Relaxed structures from a DFT study of an adatom of Ni on free-standing monolayer 1T-SnSe2

They can include metastable forms and reference structures, such as a clean host or a free molecule. Learned potentials proposed many of the starting structures, and made any amorphous part.

A slab (NiSe72Sn36, charge +2), relaxed in r2SCAN+rVV10:
109
Lattice="22.8928 0 0 -11.4464 19.8258 0 0 0 19" pbc="T T F"
Se 11.435 17.435 7.749
Se 2.065 1.207 7.75
Se 20.831 1.192 7.76
Se 3.855 4.435 7.929
Se 9.534 14.271 7.927
Se 5.75 1.101 7.989
Se 9.548 1.094 8.04
Se 13.354 1.097 8.041
Se 17.15 1.099 7.99
Se -0.003 4.416 7.968
Se 7.664 4.405 7.98
Se 11.466 4.397 8.019
Se 15.266 4.405 8.019
Se 19.071 4.425 7.991
Se -1.916 7.719 8.041
Se 1.897 7.724 7.986
Se 5.739 7.716 7.966
Se 9.561 7.698 7.987
Se 13.373 7.699 8.02
Se 17.174 7.714 8.042
Se -0.021 11.029 8.047
Se 3.802 11.023 7.994
Se 7.634 10.998 7.965
Se 11.465 10.987 7.98
Se 15.274 11.012 8.041
Se 1.885 14.33 8.046
Se 5.706 14.322 7.984
Se 13.369 14.297 7.989
Se -7.641 17.63 8.027
Se 3.803 17.627 8.039
Se 7.621 17.622 7.967
Se -3.823 11.027 8.074
Se -5.731 14.334 8.077
Se -1.928 14.331 8.083
Se -3.832 17.623 8.077
Se -0.015 17.624 8.073
Sn -11.435 19.819 8.633
Sn 3.854 0.027 9.542
Sn -1.917 3.349 9.521
Sn 5.76 3.33 9.54
Sn 1.963 3.398 9.487
Sn 3.836 6.649 9.542
Sn 7.606 13.18 9.54
Sn 11.443 13.174 9.539
Sn 9.485 16.426 9.485
Sn 13.349 16.478 9.542
Sn 7.588 19.814 9.519
Sn 7.647 0.01 9.624
Sn 11.447 0.001 9.636
Sn 9.555 3.308 9.597
Sn 13.357 3.303 9.614
Sn 17.159 3.311 9.577
Sn -3.818 6.627 9.613
Sn 7.646 6.616 9.559
Sn 11.456 6.604 9.593
Sn 15.265 6.608 9.614
Sn 0.012 6.651 9.591
Sn -5.723 9.913 9.637
Sn -1.907 9.93 9.642
Sn 1.908 9.929 9.59
Sn 5.722 9.914 9.553
Sn 9.541 9.898 9.558
Sn 13.36 9.898 9.598
Sn -0.007 13.222 9.648
Sn 3.802 13.211 9.589
Sn 15.262 13.2 9.624
Sn 1.894 16.514 9.64
Sn 5.693 16.492 9.589
Sn 3.799 19.82 9.612
Sn -3.817 13.221 9.671
Sn -5.719 16.52 9.664
Sn -1.911 16.523 9.671
Ni 22.761 0.075 11.052
Se 3.78 2.22 11.086
Se 19.154 2.159 11.103
Se 1.938 5.527 11.12
Se 5.719 5.51 11.123
Se 3.827 8.816 11.144
Se 7.63 8.813 11.136
Se 5.725 12.105 11.143
Se 9.535 12.12 11.121
Se 7.629 15.386 11.118
Se 11.414 15.444 11.085
Se -9.609 18.766 11.107
Se 7.611 2.219 11.169
Se 11.452 2.207 11.199
Se 15.301 2.191 11.182
Se 0.134 2.282 11.176
Se -1.868 5.467 11.17
Se 9.536 5.511 11.161
Se 13.366 5.501 11.186
Se 17.2 5.48 11.183
Se -3.805 8.797 11.219
Se 0.012 8.811 11.192
Se 11.442 8.814 11.161
Se 15.261 8.806 11.2
Se -5.74 12.119 11.231
Se -1.908 12.117 11.236
Se 1.918 12.111 11.192
Se 13.33 12.127 11.17
Se 0 15.421 11.235
Se 3.823 15.411 11.19
Se -7.679 15.45 11.2
Se 9.537 18.569 11.175
Se -1.918 18.739 11.23
Se 1.926 18.723 11.217
Se 5.779 18.711 11.168
Se -5.772 18.752 11.201
Se -3.833 15.431 11.251

A slab (NiSe72Sn36, charge +2, net moment 2 μB), relaxed in r2SCAN+rVV10:
109
Lattice="22.8928 0 0 -11.4464 19.8258 0 0 0 19" pbc="T T F"
Se 3.908 4.458 7.265
Se 15.177 4.458 7.266
Se 9.542 7.711 7.342
Se 9.543 14.219 7.265
Se 5.717 1.096 7.388
Se 9.543 1.099 7.392
Se 13.367 1.096 7.389
Se -0.029 4.36 7.449
Se 7.653 4.405 7.352
Se 11.431 4.405 7.352
Se -1.905 7.694 7.41
Se 1.9 7.707 7.386
Se 5.735 7.729 7.351
Se 13.35 7.73 7.351
Se 17.184 7.708 7.387
Se -3.806 11.014 7.408
Se -0.002 11.014 7.408
Se 3.815 11.019 7.39
Se 7.623 11.001 7.351
Se 11.462 11 7.351
Se 15.27 11.019 7.39
Se -5.719 14.327 7.409
Se -1.904 14.321 7.416
Se 1.911 14.327 7.409
Se 5.725 14.332 7.388
Se 13.359 14.332 7.387
Se -7.643 17.634 7.412
Se -3.817 17.621 7.409
Se 0.009 17.621 7.41
Se 3.834 17.634 7.414
Se 1.853 1.1 7.45
Se 17.232 1.099 7.453
Se 19.113 4.358 7.451
Se 7.661 17.678 7.452
Se 11.425 17.678 7.452
Se 20.989 1.103 7.564
Sn 2.082 3.405 8.774
Sn 17.002 3.406 8.777
Sn 9.543 16.326 8.775
Sn 5.773 3.309 8.929
Sn 13.31 3.31 8.93
Sn 3.845 6.649 8.927
Sn 7.644 6.616 8.927
Sn 11.44 6.616 8.927
Sn 15.239 6.65 8.928
Sn 9.542 9.903 8.926
Sn 7.614 13.177 8.929
Sn 11.471 13.176 8.928
Sn 9.542 3.307 8.955
Sn -3.816 6.634 8.99
Sn 0.008 6.633 8.989
Sn -5.718 9.926 8.975
Sn -1.904 9.925 8.993
Sn 1.91 9.926 8.974
Sn 5.727 9.914 8.953
Sn 13.358 9.915 8.954
Sn -7.617 13.215 8.975
Sn -3.809 13.221 8.995
Sn 0.001 13.221 8.995
Sn 3.808 13.215 8.976
Sn -9.518 16.508 8.991
Sn -5.711 16.519 8.994
Sn -1.904 16.52 8.995
Sn 1.903 16.519 8.996
Sn 5.709 16.508 8.993
Sn -7.605 19.82 8.991
Sn -3.803 19.821 8.977
Sn -0.005 19.821 8.977
Sn 3.797 19.821 8.993
Sn -1.904 3.328 9.096
Sn -11.423 19.818 9.098
Sn 7.617 19.817 9.099
Se 3.779 2.248 10.496
Se 7.628 2.21 10.542
Se 11.456 2.21 10.543
Se 15.306 2.248 10.498
Se 1.929 5.453 10.495
Se 5.723 5.507 10.498
Se 9.542 5.515 10.516
Se 13.362 5.507 10.498
Se 17.156 5.455 10.497
Se 3.82 8.805 10.54
Se 7.639 8.811 10.515
Se 11.445 8.811 10.516
Se 15.264 8.805 10.541
Se 5.734 12.12 10.541
Se 9.542 12.122 10.497
Se 13.35 12.121 10.541
Se 7.692 15.434 10.497
Se 11.393 15.435 10.496
Se -1.904 5.54 10.599
Se -3.82 8.812 10.568
Se 0.012 8.811 10.567
Se -5.724 12.116 10.564
Se -1.904 12.115 10.576
Se 1.915 12.115 10.564
Se -7.634 15.416 10.569
Se -3.814 15.423 10.577
Se 0.006 15.423 10.577
Se 3.825 15.415 10.57
Se -9.508 18.712 10.6
Se -5.717 18.735 10.569
Se -1.904 18.731 10.566
Se 1.909 18.735 10.57
Se 5.702 18.71 10.601
Se -0.067 2.165 10.784
Se 19.154 2.164 10.786
Se 9.544 18.811 10.787
Ni 20.99 1.106 11.735

A slab (NiSe72Sn36), relaxed in r2SCAN+rVV10:
109
Lattice="22.8928 0 0 -11.4464 19.8258 0 0 0 19" pbc="T T F"
Se 2.062 1.19 7.812
Se 20.835 1.19 7.805
Se 11.449 17.448 7.806
Se 5.732 1.099 8.04
Se 9.538 1.103 8.039
Se 13.354 1.103 8.034
Se 17.163 1.1 8.029
Se 0.003 4.446 8.017
Se 3.818 4.413 8.038
Se 7.63 4.404 8.04
Se 11.446 4.405 8.037
Se 15.263 4.407 8.034
Se 19.077 4.415 8.032
Se -1.91 7.72 8.033
Se 1.912 7.719 8.032
Se 5.725 7.708 8.037
Se 9.539 7.71 8.037
Se 13.356 7.712 8.037
Se 17.17 7.711 8.038
Se -3.814 11.016 8.034
Se 0 11.017 8.029
Se 3.815 11.014 8.028
Se 7.633 11.014 8.034
Se 11.449 11.016 8.036
Se 15.263 11.015 8.039
Se -5.715 14.311 8.035
Se -1.906 14.318 8.03
Se 1.905 14.317 8.025
Se 5.718 14.31 8.025
Se 9.535 14.313 8.03
Se 13.363 14.314 8.036
Se -7.593 17.603 8.019
Se -3.806 17.622 8.035
Se -0.001 17.622 8.03
Se 3.805 17.622 8.025
Se 7.598 17.604 8.009
Sn 0.001 0 8.734
Sn -1.903 3.337 9.595
Sn 1.904 3.335 9.601
Sn 5.723 3.304 9.621
Sn 9.539 3.305 9.616
Sn 13.355 3.305 9.612
Sn 17.171 3.305 9.611
Sn -3.813 6.623 9.618
Sn 0.001 6.63 9.615
Sn 3.815 6.622 9.62
Sn 7.632 6.609 9.616
Sn 11.448 6.609 9.613
Sn 15.263 6.609 9.614
Sn -5.719 9.915 9.615
Sn -1.907 9.919 9.61
Sn 1.909 9.919 9.608
Sn 5.721 9.915 9.609
Sn 9.54 9.914 9.613
Sn 13.355 9.914 9.615
Sn -7.617 13.212 9.622
Sn -3.809 13.214 9.612
Sn 0.001 13.217 9.603
Sn 3.812 13.215 9.603
Sn 7.619 13.212 9.613
Sn 11.447 13.219 9.615
Sn -9.508 16.51 9.598
Sn -5.703 16.51 9.617
Sn -1.902 16.519 9.61
Sn 1.904 16.519 9.604
Sn 5.706 16.511 9.605
Sn 9.51 16.509 9.593
Sn -7.603 19.806 9.602
Sn -3.803 19.818 9.623
Sn 0.001 19.823 9.611
Sn 3.805 19.818 9.612
Sn 7.606 19.807 9.592
Ni -0.001 0.001 11.108
Se 3.792 2.189 11.166
Se 7.63 2.202 11.193
Se 11.449 2.201 11.189
Se 15.266 2.201 11.185
Se 19.102 2.189 11.157
Se -0.001 2.263 11.172
Se -1.91 5.537 11.187
Se 1.911 5.538 11.189
Se 5.722 5.507 11.192
Se 9.541 5.509 11.191
Se 13.355 5.507 11.189
Se 17.173 5.504 11.188
Se -3.818 8.82 11.193
Se 0.002 8.826 11.19
Se 3.82 8.822 11.191
Se 7.631 8.814 11.188
Se 11.447 8.811 11.189
Se 15.263 8.812 11.191
Se -5.716 12.108 11.195
Se -1.903 12.117 11.187
Se 1.908 12.118 11.183
Se 5.718 12.11 11.186
Se 9.539 12.12 11.187
Se 13.353 12.119 11.19
Se -7.605 15.403 11.19
Se -3.802 15.413 11.193
Se 0.003 15.418 11.184
Se 3.806 15.414 11.182
Se 7.605 15.403 11.18
Se 11.445 15.448 11.16
Se -9.488 18.695 11.172
Se -5.694 18.711 11.192
Se -1.896 18.723 11.193
Se 1.901 18.723 11.187
Se 5.696 18.711 11.18
Se 9.487 18.695 11.166

A slab (NiSe72Sn36, net moment 2 μB), relaxed in r2SCAN+rVV10:
109
Lattice="22.8928 0 0 -11.4464 19.8258 0 0 0 19" pbc="T T F"
Se 2.097 1.22 7.783
Se 20.785 1.218 7.802
Se 11.439 17.401 7.781
Se 5.727 1.095 8.014
Se 9.545 1.097 8.028
Se 13.351 1.1 8.032
Se 17.172 1.097 8.029
Se -0.005 4.424 8.002
Se 3.836 4.42 7.972
Se 7.649 4.403 7.992
Se 11.458 4.394 8.014
Se 15.27 4.402 8.024
Se 19.082 4.408 8.028
Se -1.907 7.723 8.022
Se 1.894 7.726 7.991
Se 5.735 7.717 7.98
Se 9.546 7.706 7.991
Se 13.371 7.706 8.013
Se 17.17 7.715 8.031
Se -3.821 11.022 8.035
Se -0.011 11.02 8.016
Se 3.809 11.019 7.991
Se 7.631 11.002 7.979
Se 11.458 11.001 7.991
Se 15.27 11.012 8.027
Se -5.718 14.331 8.042
Se -1.921 14.327 8.037
Se 1.898 14.327 8.016
Se 5.704 14.324 7.99
Se 9.537 14.294 7.971
Se 13.362 14.318 8.011
Se -7.628 17.623 8.033
Se -3.823 17.615 8.043
Se -0.008 17.626 8.036
Se 3.806 17.617 8.023
Se 7.613 17.62 8.002
Sn 0.001 0 8.674
Sn 1.935 3.357 9.54
Sn 9.508 16.472 9.539
Sn 3.825 0.005 9.59
Sn 7.635 0.001 9.614
Sn 11.447 0.001 9.612
Sn -1.899 3.328 9.593
Sn 5.743 3.316 9.565
Sn 9.547 3.305 9.59
Sn 13.359 3.303 9.604
Sn 17.169 3.305 9.602
Sn -3.813 6.618 9.611
Sn 0.004 6.636 9.591
Sn 3.825 6.632 9.559
Sn 7.638 6.611 9.564
Sn 11.453 6.605 9.582
Sn 15.267 6.606 9.603
Sn -5.723 9.914 9.611
Sn -1.909 9.922 9.604
Sn 1.908 9.921 9.576
Sn 5.723 9.914 9.559
Sn 9.541 9.906 9.564
Sn 13.359 9.906 9.59
Sn -7.629 13.214 9.612
Sn -3.818 13.22 9.619
Sn -0.004 13.221 9.601
Sn 3.809 13.215 9.576
Sn 7.616 13.198 9.559
Sn 11.447 13.195 9.564
Sn -5.719 16.52 9.631
Sn -1.911 16.524 9.62
Sn 1.9 16.52 9.604
Sn 5.703 16.506 9.59
Sn 13.356 16.51 9.587
Sn 3.81 19.821 9.612
Sn 7.618 19.808 9.595
Ni 22.793 0.061 11.104
Se 3.799 2.221 11.121
Se 1.928 5.533 11.141
Se 5.733 5.51 11.139
Se 3.825 8.824 11.143
Se 7.63 8.813 11.139
Se 5.718 12.102 11.143
Se 9.542 12.107 11.138
Se 7.619 15.391 11.14
Se 11.424 15.425 11.119
Se 7.627 2.224 11.169
Se 11.448 2.206 11.18
Se 15.273 2.209 11.186
Se 19.114 2.184 11.155
Se 0.077 2.351 11.219
Se -1.888 5.513 11.178
Se 9.535 5.51 11.155
Se 13.358 5.506 11.174
Se 17.171 5.496 11.185
Se -3.812 8.818 11.188
Se 0.008 8.824 11.171
Se 11.443 8.814 11.154
Se 15.261 8.809 11.18
Se -5.725 12.112 11.194
Se -1.909 12.117 11.187
Se 1.915 12.113 11.163
Se 13.335 12.109 11.168
Se -7.645 15.429 11.19
Se -3.817 15.421 11.203
Se 0 15.422 11.187
Se 3.81 15.408 11.17
Se 9.455 18.584 11.216
Se -9.534 18.718 11.171
Se -5.738 18.732 11.191
Se -1.905 18.729 11.195
Se 1.905 18.72 11.189
Se 5.73 18.706 11.179

A slab (NiSe72Sn36, charge +1, net moment 1 μB), relaxed in r2SCAN+rVV10:
109
Lattice="22.8928 0 0 -11.4464 19.8258 0 0 0 19" pbc="T T F"
Se 2.067 1.201 7.795
Se 20.842 1.185 7.813
Se 11.439 17.434 7.794
Se 5.737 1.1 8.015
Se 9.538 1.1 8.029
Se 13.354 1.1 8.019
Se 17.17 1.095 8.008
Se 0 4.418 7.993
Se 3.842 4.425 7.976
Se 7.648 4.407 8.003
Se 11.453 4.403 8.015
Se 15.266 4.404 8.009
Se 19.082 4.41 8.005
Se -1.91 7.717 8.01
Se 1.907 7.719 7.991
Se 5.736 7.713 7.993
Se 9.548 7.706 8.006
Se 13.361 7.707 8.016
Se 17.17 7.713 8.018
Se -3.823 11.024 8.028
Se -0.008 11.022 8.01
Se 3.814 11.017 7.994
Se 7.636 11.004 7.995
Se 11.455 11 8.005
Se 15.263 11.017 8.029
Se -5.731 14.328 8.047
Se -1.921 14.327 8.033
Se 1.898 14.324 8.011
Se 5.717 14.316 7.994
Se 9.536 14.286 7.978
Se 13.362 14.308 8.016
Se -7.634 17.625 8.037
Se -3.828 17.626 8.048
Se -0.011 17.626 8.029
Se 3.809 17.623 8.013
Se 7.621 17.618 7.997
Sn -11.427 19.813 8.695
Sn 1.942 3.376 9.542
Sn 9.494 16.454 9.545
Sn 3.851 0.006 9.588
Sn 7.646 0.002 9.619
Sn 11.447 0 9.606
Sn -1.905 3.344 9.578
Sn 5.748 3.321 9.575
Sn 9.55 3.307 9.597
Sn 13.357 3.304 9.594
Sn 17.165 3.308 9.579
Sn -3.817 6.625 9.591
Sn 0.004 6.643 9.582
Sn 3.829 6.64 9.568
Sn 7.641 6.613 9.583
Sn 11.453 6.605 9.593
Sn 15.264 6.607 9.593
Sn -5.722 9.914 9.605
Sn -1.909 9.925 9.595
Sn 1.907 9.925 9.575
Sn 5.722 9.914 9.573
Sn 9.541 9.902 9.584
Sn 13.359 9.902 9.599
Sn -7.624 13.205 9.619
Sn -3.815 13.218 9.618
Sn -0.004 13.22 9.596
Sn 3.806 13.213 9.578
Sn 7.611 13.19 9.572
Sn 11.446 13.187 9.577
Sn -5.713 16.516 9.637
Sn -1.908 16.521 9.619
Sn 1.897 16.517 9.597
Sn 5.697 16.502 9.585
Sn 13.366 16.488 9.587
Sn 3.802 19.82 9.595
Sn 7.599 19.806 9.581
Ni 22.778 0.072 11.108
Se 3.79 2.215 11.123
Se 19.122 2.18 11.135
Se 1.927 5.54 11.142
Se 7.612 15.388 11.146
Se 11.425 15.437 11.124
Se -9.567 18.738 11.13
Se 7.625 2.212 11.175
Se 11.454 2.203 11.178
Se 15.28 2.198 11.167
Se 0.073 2.338 11.198
Se -1.898 5.517 11.164
Se 5.72 5.512 11.151
Se 9.54 5.509 11.169
Se 13.363 5.503 11.171
Se 17.185 5.495 11.165
Se -3.809 8.812 11.178
Se 0.005 8.823 11.165
Se 3.818 8.823 11.153
Se 7.628 8.813 11.159
Se 11.446 8.81 11.17
Se 15.267 8.805 11.178
Se -5.723 12.113 11.195
Se -1.904 12.116 11.183
Se 1.908 12.116 11.163
Se 5.715 12.108 11.155
Se 9.534 12.117 11.153
Se 13.345 12.117 11.177
Se -7.643 15.425 11.197
Se -3.814 15.42 11.206
Se 0.001 15.418 11.184
Se 3.809 15.412 11.168
Se 9.468 18.596 11.193
Se -5.733 18.733 11.197
Se -1.905 18.727 11.196
Se 1.911 18.72 11.18
Se 5.721 18.712 11.167

A slab (NiSe72Sn36, charge +1, net moment 3 μB), relaxed in r2SCAN+rVV10:
109
Lattice="22.8928 0 0 -11.4464 19.8258 0 0 0 19" pbc="T T F"
Se 2.106 1.215 7.772
Se 20.789 1.216 7.773
Se 11.447 17.397 7.772
Se 5.75 1.104 7.993
Se 9.55 1.1 8.033
Se 13.345 1.1 8.033
Se 17.145 1.104 7.994
Se 0.001 4.414 8.007
Se 3.831 4.428 7.993
Se 7.645 4.414 8.012
Se 11.447 4.404 8.024
Se 15.25 4.414 8.011
Se 19.064 4.428 7.993
Se -1.898 7.72 8.047
Se 1.9 7.72 8.047
Se 5.728 7.721 8.034
Se 9.537 7.712 8.024
Se 13.357 7.712 8.024
Se 17.167 7.721 8.033
Se 7.625 11.007 8.034
Se 11.447 11 8.011
Se 15.27 11.007 8.033
Se -5.71 14.322 8.047
Se 5.712 14.322 8.047
Se 9.529 14.296 7.993
Se 13.366 14.296 7.993
Se -7.623 17.62 8.007
Se -3.811 17.611 8.047
Se 3.813 17.611 8.047
Se 7.625 17.62 8.007
Se -3.812 11.017 8.06
Se 0.001 11.016 8.069
Se 3.814 11.017 8.061
Se -1.906 14.319 8.069
Se 1.908 14.319 8.069
Se 0.001 17.62 8.06
Sn 0.001 0.001 8.673
Sn 3.859 0.005 9.54
Sn 19.036 0.005 9.539
Sn 1.934 3.338 9.538
Sn 20.961 3.339 9.539
Sn 9.522 16.483 9.539
Sn 13.372 16.484 9.539
Sn 7.649 0.001 9.609
Sn 11.447 0.001 9.624
Sn 15.246 0.001 9.609
Sn 5.747 3.318 9.572
Sn 9.546 3.307 9.605
Sn 13.349 3.307 9.605
Sn 17.148 3.318 9.572
Sn -3.823 6.624 9.609
Sn 0.001 6.631 9.626
Sn 3.825 6.623 9.609
Sn 7.636 6.613 9.605
Sn 11.447 6.609 9.605
Sn 15.258 6.613 9.605
Sn -5.723 9.913 9.624
Sn -1.906 9.919 9.643
Sn 1.908 9.919 9.643
Sn 5.725 9.913 9.624
Sn 9.538 9.907 9.605
Sn 13.357 9.907 9.605
Sn -7.622 13.203 9.608
Sn -3.809 13.215 9.643
Sn 3.811 13.215 9.643
Sn 7.624 13.203 9.609
Sn 11.448 13.191 9.572
Sn -5.703 16.511 9.626
Sn -1.902 16.519 9.643
Sn 1.904 16.519 9.643
Sn 5.704 16.511 9.626
Sn 0.001 13.218 9.653
Ni 0.001 0.001 11.131
Se 3.787 2.187 11.113
Se 19.107 2.187 11.113
Se 11.447 15.455 11.113
Se 7.617 2.212 11.176
Se 11.447 2.207 11.192
Se 15.277 2.212 11.176
Se 0.001 2.279 11.217
Se -1.901 5.482 11.178
Se 1.903 5.481 11.177
Se 5.724 5.491 11.176
Se 9.535 5.505 11.182
Se 13.36 5.505 11.182
Se 17.17 5.491 11.176
Se -3.818 8.805 11.209
Se 0.001 8.806 11.22
Se 3.82 8.805 11.209
Se 7.635 8.81 11.192
Se 11.447 8.817 11.182
Se 15.26 8.81 11.192
Se -5.73 12.117 11.208
Se -1.912 12.113 11.227
Se 1.914 12.113 11.228
Se 5.732 12.117 11.209
Se 9.554 12.125 11.176
Se 13.341 12.125 11.176
Se -7.65 15.439 11.177
Se -3.819 15.423 11.22
Se 0.001 15.427 11.228
Se 3.821 15.423 11.22
Se 7.651 15.439 11.178
Se -9.473 18.688 11.217
Se -5.747 18.732 11.178
Se -1.911 18.731 11.209
Se 1.913 18.731 11.209
Se 5.749 18.733 11.178
Se 9.475 18.687 11.217

A slab (NiSe72Sn36, charge +2, net moment 2 μB), relaxed in HSE06:
109
Lattice="22.9362 0 0 -11.4681 19.8634 0 0 0 19" pbc="T T F"
Se 2.079 1.2 7.383
Se 5.871 1.148 7.513
Se 3.93 4.51 7.512
Se 7.73 4.463 7.605
Se 9.616 1.105 7.668
Se 13.411 1.096 7.739
Se 20.937 1.064 7.737
Se -0.036 4.34 7.717
Se 11.511 4.427 7.687
Se 15.302 4.412 7.727
Se 19.096 4.404 7.731
Se -1.914 7.703 7.738
Se 1.896 7.722 7.698
Se 13.399 7.735 7.712
Se 17.21 7.724 7.734
Se 5.765 7.775 7.667
Se 9.589 7.755 7.686
Se -3.826 11.033 7.747
Se -0.011 11.031 7.748
Se 3.816 11.044 7.74
Se 11.472 11.045 7.726
Se 15.294 11.042 7.734
Se 7.655 11.066 7.737
Se -1.921 14.339 7.748
Se 13.362 14.336 7.731
Se -5.754 14.355 7.739
Se -3.833 17.644 7.7
Se 0.004 17.646 7.742
Se 11.39 17.6 7.737
Se -7.728 17.663 7.717
Se 17.229 1.083 7.798
Se 1.906 14.343 7.77
Se 5.728 14.363 7.799
Se 9.552 14.38 7.797
Se 3.834 17.644 7.8
Se 7.648 17.658 7.898
Sn 0.202 0.117 8.752
Sn 4.011 0.082 9.003
Sn 2.076 3.432 9.003
Sn 5.83 3.366 9.101
Sn 7.716 0.006 9.208
Sn 9.6 3.327 9.222
Sn 3.863 6.679 9.206
Sn 7.682 6.65 9.221
Sn 11.483 -0.001 9.287
Sn 13.382 3.317 9.289
Sn 17.161 3.316 9.315
Sn 20.941 3.313 9.294
Sn 0.003 6.637 9.286
Sn 11.486 6.632 9.264
Sn 15.291 6.629 9.29
Sn 19.104 6.629 9.305
Sn -5.734 9.932 9.305
Sn -1.912 9.934 9.313
Sn 1.908 9.939 9.297
Sn 5.741 9.946 9.285
Sn 9.563 9.931 9.287
Sn 13.386 9.928 9.29
Sn -3.822 13.24 9.314
Sn -0.007 13.238 9.325
Sn 3.806 13.232 9.337
Sn 7.622 13.221 9.346
Sn 11.452 13.204 9.314
Sn 15.293 13.23 9.305
Sn -5.719 16.548 9.287
Sn -1.907 16.547 9.299
Sn 1.894 16.543 9.338
Sn 13.34 16.478 9.295
Sn 3.793 19.854 9.348
Sn 5.688 16.526 9.413
Sn 9.504 16.494 9.443
Sn 7.568 19.848 9.443
Se 3.807 2.199 10.595
Se 0.032 2.069 10.726
Se 7.624 2.224 10.737
Se 1.955 5.445 10.744
Se 5.737 5.491 10.736
Se -5.776 18.834 10.745
Se -9.661 18.857 10.726
Se 11.452 2.217 10.834
Se 9.554 5.517 10.799
Se 13.381 5.524 10.846
Se 3.825 8.8 10.836
Se 7.646 8.81 10.832
Se 11.474 8.827 10.845
Se -1.935 18.776 10.838
Se 15.275 2.215 10.886
Se 19.113 2.221 10.91
Se -1.876 5.481 10.854
Se 17.211 5.515 10.868
Se -3.813 8.819 10.874
Se 0.012 8.805 10.866
Se 15.295 8.831 10.862
Se -1.919 12.134 10.884
Se 1.897 12.118 10.888
Se 5.715 12.106 10.894
Se 9.556 12.121 10.885
Se 13.382 12.147 10.867
Se -5.737 12.152 10.874
Se -0.025 15.447 10.889
Se 3.78 15.424 10.935
Se 11.48 15.441 10.91
Se -7.66 15.498 10.855
Se -3.837 15.471 10.867
Se 1.873 18.76 10.896
Se 7.605 15.387 10.969
Se 5.66 18.756 10.97
Se 9.308 18.616 11.161
Ni 11.271 19.75 11.617

A slab (NiSe72Sn36, charge +1, net moment 3 μB), relaxed in HSE06:
109
Lattice="22.9362 0 0 -11.4681 19.8634 0 0 0 19" pbc="T T F"
Se 2.083 1.203 7.655
Se 20.853 1.203 7.656
Se 11.469 17.458 7.654
Se 5.762 1.108 7.811
Se 9.564 1.101 7.834
Se 13.372 1.101 7.834
Se 17.174 1.109 7.811
Se 3.841 4.436 7.811
Se 7.66 4.423 7.815
Se 11.468 4.414 7.823
Se 15.277 4.423 7.815
Se 19.096 4.436 7.812
Se 5.735 7.733 7.834
Se 9.556 7.725 7.823
Se 13.38 7.725 7.823
Se 17.202 7.733 7.835
Se 7.639 11.031 7.834
Se 11.468 11.019 7.815
Se 15.298 11.031 7.834
Se 9.547 14.319 7.81
Se 13.39 14.319 7.81
Se -5.727 14.351 7.849
Se 5.727 14.351 7.849
Se -3.823 17.648 7.85
Se 3.824 17.648 7.85
Se 0 4.407 7.853
Se -1.903 7.728 7.85
Se 1.904 7.728 7.85
Se -3.82 11.037 7.852
Se 0 11.036 7.859
Se 3.82 11.037 7.852
Se -1.91 14.346 7.859
Se 1.911 14.346 7.859
Se -7.651 17.66 7.852
Se 0 17.654 7.852
Se 7.651 17.66 7.851
Sn 0 0 8.651
Sn 3.881 0.017 9.365
Sn 7.668 -0.001 9.401
Sn 11.468 0 9.407
Sn 15.268 0 9.401
Sn 19.055 0.016 9.364
Sn 5.766 3.329 9.371
Sn 9.565 3.314 9.391
Sn 13.371 3.314 9.391
Sn 17.171 3.329 9.371
Sn 1.955 3.354 9.364
Sn 20.982 3.353 9.366
Sn -3.833 6.641 9.402
Sn 0 6.647 9.424
Sn 3.834 6.641 9.402
Sn 7.652 6.627 9.391
Sn 11.468 6.621 9.388
Sn 15.284 6.627 9.391
Sn -5.734 9.932 9.407
Sn -1.911 9.939 9.42
Sn 1.912 9.939 9.42
Sn 5.734 9.932 9.407
Sn 9.555 9.923 9.391
Sn 13.381 9.923 9.391
Sn -7.633 13.223 9.401
Sn -3.817 13.239 9.419
Sn 0 13.243 9.424
Sn 3.817 13.239 9.419
Sn 7.634 13.224 9.4
Sn 11.468 13.207 9.37
Sn -5.712 16.541 9.423
Sn -1.905 16.55 9.419
Sn 5.713 16.54 9.424
Sn 9.542 16.495 9.363
Sn 13.396 16.494 9.363
Sn 1.906 16.55 9.419
Se 3.814 2.203 10.915
Se 19.122 2.202 10.916
Se 11.468 15.46 10.914
Se 7.642 2.215 10.953
Se 11.468 2.21 10.962
Se 15.295 2.215 10.952
Se 0 2.323 11.007
Se -1.917 5.512 10.964
Se 1.918 5.511 10.964
Se 5.739 5.511 10.952
Se 9.557 5.518 10.952
Se 13.38 5.518 10.952
Se 17.198 5.51 10.953
Se -3.826 8.828 10.977
Se 0 8.833 10.99
Se 3.826 8.828 10.977
Se 7.648 8.827 10.961
Se 11.468 8.829 10.952
Se 15.288 8.827 10.962
Se -5.736 12.137 10.976
Se -1.913 12.138 10.988
Se 1.913 12.138 10.988
Se 5.736 12.137 10.976
Se 9.565 12.139 10.952
Se 13.371 12.139 10.952
Se -7.654 15.448 10.963
Se -3.819 15.447 10.989
Se 3.819 15.447 10.989
Se 7.655 15.448 10.962
Se 0 15.451 10.987
Se -9.456 18.702 11.006
Se 9.456 18.702 11.006
Se -5.737 18.769 10.963
Se -1.91 18.763 10.976
Se 1.91 18.763 10.976
Se 5.737 18.769 10.963
Ni 0 -0.001 11.346
